Relaxed crystal structures

Ba2S (P4/nmm), relaxed in r2SCAN:
{"group": "P4/nmm", "origin": 2, "cell": {"a": 4.551, "c": 12.817}, "sites": [["Ba", "2c", 0.25, 0.25, 0.1214], ["Ba", "2c", 0.25, 0.25, 0.6286], ["S", "2c", 0.25, 0.25, 0.8745]]}
